Relaxed surfaces of Ca5Si2N6 (C2/c)

Miller indices refer to the conventional cell with roughly a = 9.8 Å, b = 6.1 Å, c = 12.8 Å, beta = 100.2°. A slab's termination, or an adsorbate's site, needn't be the most stable one. Unless it was free, the lattice is the bulk crystal's, which may come from another functional.

A (11-1) slab (30 Ca, 36 N and 12 Si atoms), relaxed in r2SCAN:
78
Lattice="5.7479 0 0 0.6751 13.1064 0 0 0 29.9205" pbc="T T F"
Ca 2.935 3.507 7.48
N 1.061 2.258 7.927
Ca 5.122 0.508 8.552
N 3.836 5.231 8.718
Ca 2.061 6.93 8.912
N 5.343 7.88 9.134
Si 1.959 1.505 9.191
N 3.562 2.13 9.281
N 2.419 12.878 9.339
Ca 5.48 3.458 9.361
Ca 0.724 10.019 9.432
Si 4.886 6.252 9.648
N 2.686 9.14 9.963
N 0.593 5.484 10.257
Si 4.207 8.44 10.411
Ca 2.537 4.2 10.683
Ca 3.702 11.287 10.657
N 5.765 12.478 10.706
N 1.056 1.854 10.793
Si 0.921 0.068 10.892
N 3.831 6.819 11.061
N 5.168 9.454 11.42
Ca 3.846 1.222 11.647
Ca 1.404 7.81 11.69
N 2.476 12.627 12.277
Ca 5.204 5.243 12.383
Ca 0.656 11.001 12.587
N 3.449 3.554 12.728
Ca 1.336 1.854 13.361
Ca 4.408 8.46 13.473
N 0.604 6.774 13.692
N 1.988 9.316 13.862
Si 4.352 3.045 14.122
Ca 2.14 4.922 14.232
N 4.333 1.27 14.253
N 5.902 3.752 14.251
Ca 3.402 11.98 14.312
Si 1.626 7.758 14.652
N 5.345 10.759 14.757
N 3.096 6.992 15.163
Si 1.067 9.993 15.268
Ca 5.039 5.771 15.609
N 1.864 0.892 15.67
N 3.433 3.374 15.667
Ca 6.301 12.829 15.688
Si 3.414 1.599 15.799
N 0.705 8.435 16.058
N 2.089 10.977 16.228
Ca 4.033 9.291 16.448
Ca 0.683 2.79 16.56
N 4.317 1.09 17.193
Ca 2.037 6.75 17.333
Ca 3.237 12.508 17.537
N 5.965 5.124 17.643
Ca 1.289 9.941 18.231
Ca 3.92 3.422 18.274
N 3.273 8.297 18.5
N 4.61 10.932 18.859
Si 1.098 4.577 19.029
N 0.962 2.79 19.127
Ca 5.229 0.445 19.237
N 2.676 5.273 19.214
Ca 4.739 6.464 19.263
Si 4.234 9.311 19.509
N 2.1 12.267 19.664
N 5.755 8.611 19.957
Si 3.555 11.499 20.272
Ca 1.969 7.732 20.488
Ca 2.286 1.186 20.56
N 4.204 2.515 20.639
N 0.274 4.873 20.582
Si 5.807 3.14 20.73
N 3.098 9.872 20.787
Ca 0.632 10.821 21.008
N 4.605 12.52 21.202
Ca 2.644 4.136 21.369
N 0.957 2.387 21.993
Ca 4.831 1.138 22.44

A (110) slab (30 Ca, 36 N and 12 Si atoms), relaxed in r2SCAN:
78
Lattice="5.7479 0 0 -1.9136 12.5512 0 0 0 29.2306" pbc="T T F"
Ca 4.227 9.459 7.616
N 0.186 8.103 7.733
Ca 4.996 0.144 7.997
Si 1.505 7.105 8.011
N 0.912 1.802 8.063
Ca 2.435 3.497 8.108
N 1.244 5.479 8.255
N -0.204 11.578 8.435
Ca 4.668 6.176 8.646
N 2.877 7.828 8.672
Si 1.896 0.726 8.943
Ca 1.236 9.748 9.096
N 3.468 1.284 9.307
N 3.197 10.759 9.61
Ca 5.346 2.54 9.798
N 3.771 4.328 10.013
Si -0.986 11.331 10.033
N 1.028 0.447 10.604
Ca 1.871 5.792 10.583
Ca 3.865 8.641 10.694
N -0.094 10.277 11.073
N -0.633 6.615 11.207
Ca 1.972 12.139 11.171
Si 4.766 4.87 11.311
Ca 2.431 2.562 11.352
N 0.501 3.978 11.55
N 2.762 7.626 12.592
Ca 0.818 8.895 12.686
Si 4.211 6.683 12.778
N 3.804 4.951 12.854
N 3.426 1.271 13.038
Ca -0.583 12.01 12.975
Ca 5.175 2.96 13.403
Ca 1.43 5.612 13.646
N 2.441 11.138 13.561
Si 4.339 0.273 14.129
N -0.515 7.196 14.055
Ca 3.723 9.137 14.277
N 0.139 0.882 14.525
N -0.035 10.224 14.706
Ca 2.129 1.969 14.954
Si 1.514 10.834 15.101
N 0.62 3.91 15.175
Ca 4.422 5.494 15.584
N 1.497 12.519 15.669
Ca 0.677 8.147 15.828
N 2.426 9.835 16.192
Ca -1.226 11.647 16.256
N 2.049 6.155 16.376
Ca 5.034 2.211 16.545
Si 1.642 4.423 16.452
N 3.091 3.48 16.639
N -0.397 7.128 17.681
Si 1.086 6.236 17.919
Ca 3.422 8.544 17.879
N 0.738 4.491 18.023
Ca 1.967 11.518 18.06
N 0.199 0.83 18.158
Ca 1.988 2.466 18.537
Ca 3.981 5.314 18.647
N -0.923 10.659 18.627
N 2.081 6.779 19.218
Si -0.823 12.327 19.198
Ca 0.506 8.566 19.433
N 2.656 0.347 19.62
N 2.384 9.822 19.924
Ca 4.616 1.359 20.135
Si 3.957 10.381 20.288
N 2.976 3.278 20.558
Ca 1.185 4.93 20.584
N -1.605 12.079 20.796
N 4.608 5.627 20.976
Ca 3.418 7.609 21.122
Si 4.348 4.001 21.219
N -0.808 9.304 21.167
Ca 0.856 10.962 21.234
N -0.081 3.003 21.498
Ca 1.625 1.647 21.614

A (11-2) slab (30 Ca, 36 N and 12 Si atoms), relaxed in r2SCAN:
78
Lattice="5.7479 0 0 -2.4841 15.4499 0 0 0 26.7871" pbc="T T F"
Ca 3.238 13.067 7.745
Ca -0.165 5.43 7.944
N 0.367 3.046 8.067
N 2.146 10.959 8.146
N 5.248 0.212 8.181
Ca -1.089 9.846 8.158
Si 0.651 1.432 8.398
N -0.48 12.508 8.507
Ca 3.844 2.616 8.59
N 0.657 8.26 8.575
Ca 0.611 14.695 8.633
N 3.53 4.945 8.886
Si 1.693 9.532 9.101
Si 1.006 11.885 9.177
N 1.917 1.096 9.523
Ca 2.214 6.749 9.671
N 1.977 13.163 9.85
N 3.152 9.004 9.925
Ca 1.462 3.628 10.152
N 0.2 5.592 10.275
N 0.598 10.54 10.262
Si 4.369 4.915 10.398
Ca -1.785 11.58 10.519
Ca -2.394 14.905 10.476
Ca -0.632 7.909 10.683
N 4.287 3.26 11.085
N 3.41 5.709 11.707
Ca 2.781 1.086 11.819
Ca 2.022 9.468 12.002
Ca 1.248 12.893 12.114
N -1.112 13.869 12.249
Si 3.423 4.081 12.44
N 4.716 0.046 12.58
N 1.872 3.371 12.569
Ca 0.749 5.514 12.718
N 3.18 11.376 12.769
Ca -0.111 2.302 12.949
N 0.273 7.999 12.877
Si -1.55 12.594 13.42
Si -2.075 14.928 13.367
Ca -1.03 9.77 13.839
N 4.333 4.074 13.91
N 1.427 0.696 14.018
Ca 3.858 6.558 14.069
N 2.734 8.701 14.218
N -0.109 12.026 14.207
Si 1.183 7.991 14.347
N 3.235 13.653 14.538
Ca 0.874 14.629 14.674
Ca 2.585 2.604 14.785
Ca 1.826 10.986 14.968
N 1.197 6.363 15.08
N 0.319 8.812 15.702
Ca -0.509 4.163 16.104
Ca 0.644 0.492 16.268
Ca -1.231 12.617 16.311
Si 0.238 7.157 16.389
N 4.009 1.532 16.525
N 4.407 6.48 16.512
Ca 3.145 8.444 16.635
N 1.455 3.068 16.862
N 0.146 14.359 16.937
Ca 2.392 5.323 17.117
N 2.689 10.977 17.264
Si 3.601 0.187 17.61
Si 2.913 2.54 17.686
N 1.077 7.127 17.901
N 3.95 3.812 18.212
Ca 0.763 9.456 18.197
Ca 1.512 12.827 18.155
N 2.603 15.014 18.28
Si 3.956 10.64 18.389
N 2.461 1.113 18.641
Ca -0.052 2.226 18.629
N -0.641 11.86 18.606
N 4.239 9.027 18.72
Ca -0.976 6.642 18.843
Ca -1.115 14.455 19.042

A (112) slab (30 Ca, 36 N and 12 Si atoms), relaxed in r2SCAN:
78
Lattice="5.7479 0 0 -1.343 16.9429 0 0 0 26.373" pbc="T T F"
Ca 3.526 4.896 7.631
Ca 2.825 15.759 8.049
N 4.101 6.994 8.103
Ca 4.307 11.738 8.201
N 0.524 15.238 8.268
Ca 1.805 7.405 8.634
N 3.715 13.808 8.65
N 1.47 5.02 8.682
Si 4.475 8.461 8.8
N 3.324 9.677 8.974
Si -0.431 14.102 9.2
Ca 0.233 3.039 9.382
N 0.971 0.887 9.621
N 0.286 12.539 9.563
Si 0.47 16.321 9.621
N 3.903 4.01 9.79
N 0.08 8.521 9.815
Ca 1.454 10.703 10.008
Si 2.364 4.773 10.139
N 2.088 16.516 10.209
Ca 5.072 6.079 10.289
Ca 2.905 1.892 10.514
Ca 2.311 13.959 10.47
N -0.322 15.09 10.753
N 2.563 6.224 11.118
Ca 5.349 0.051 11.288
Ca 4.359 9.965 11.275
N 1.375 3.856 11.359
Ca 1.28 8.118 11.925
N 2.982 11.852 11.917
Ca -0.151 12.956 11.962
N 0.578 10.384 12.306
Si 1.64 5.308 12.388
N 3.822 1.621 12.626
Ca 1.073 16.292 12.567
Ca 4.573 3.98 12.655
N 0.152 6.136 12.737
Si 2.124 10.647 12.987
N 3.061 9.21 13.166
N 2.019 14.279 13.207
Si 2.956 12.842 13.386
N 0.523 0.41 13.636
Ca 1.85 2.566 13.718
N 2.601 4.924 13.747
Ca 4.007 7.197 13.806
Si 4.783 1.238 13.985
N 4.502 13.104 14.067
Ca -0.517 10.532 14.411
Ca 3.8 15.371 14.448
N 2.097 11.637 14.456
N 5.048 2.69 15.014
Ca 1.074 6.495 15.085
Ca 0.721 13.523 15.098
N 3.86 0.321 15.255
N -0.346 8.399 15.62
Ca 3.518 4.654 15.859
Ca 2.769 9.529 15.903
Ca 1.351 0.467 16.084
Si 4.059 1.773 16.234
N 2.992 6.972 16.164
Ca 3.626 12.786 16.365
N 2.52 2.536 16.583
N -0.748 14.968 16.558
N -0.296 5.659 16.752
Si 4.61 7.168 16.752
N 4.794 10.949 16.81
Ca 0.442 3.507 16.991
Si -0.237 9.387 17.173
N 1.755 13.812 17.399
Si 0.605 15.027 17.573
N 4.953 1.526 17.691
N 1.365 9.681 17.723
Ca 3.275 16.084 17.739
N 4.556 8.25 18.105
Ca 0.773 11.751 18.172
Ca 2.255 7.73 18.324
N 0.979 16.495 18.27
Ca 2.897 1.649 18.742
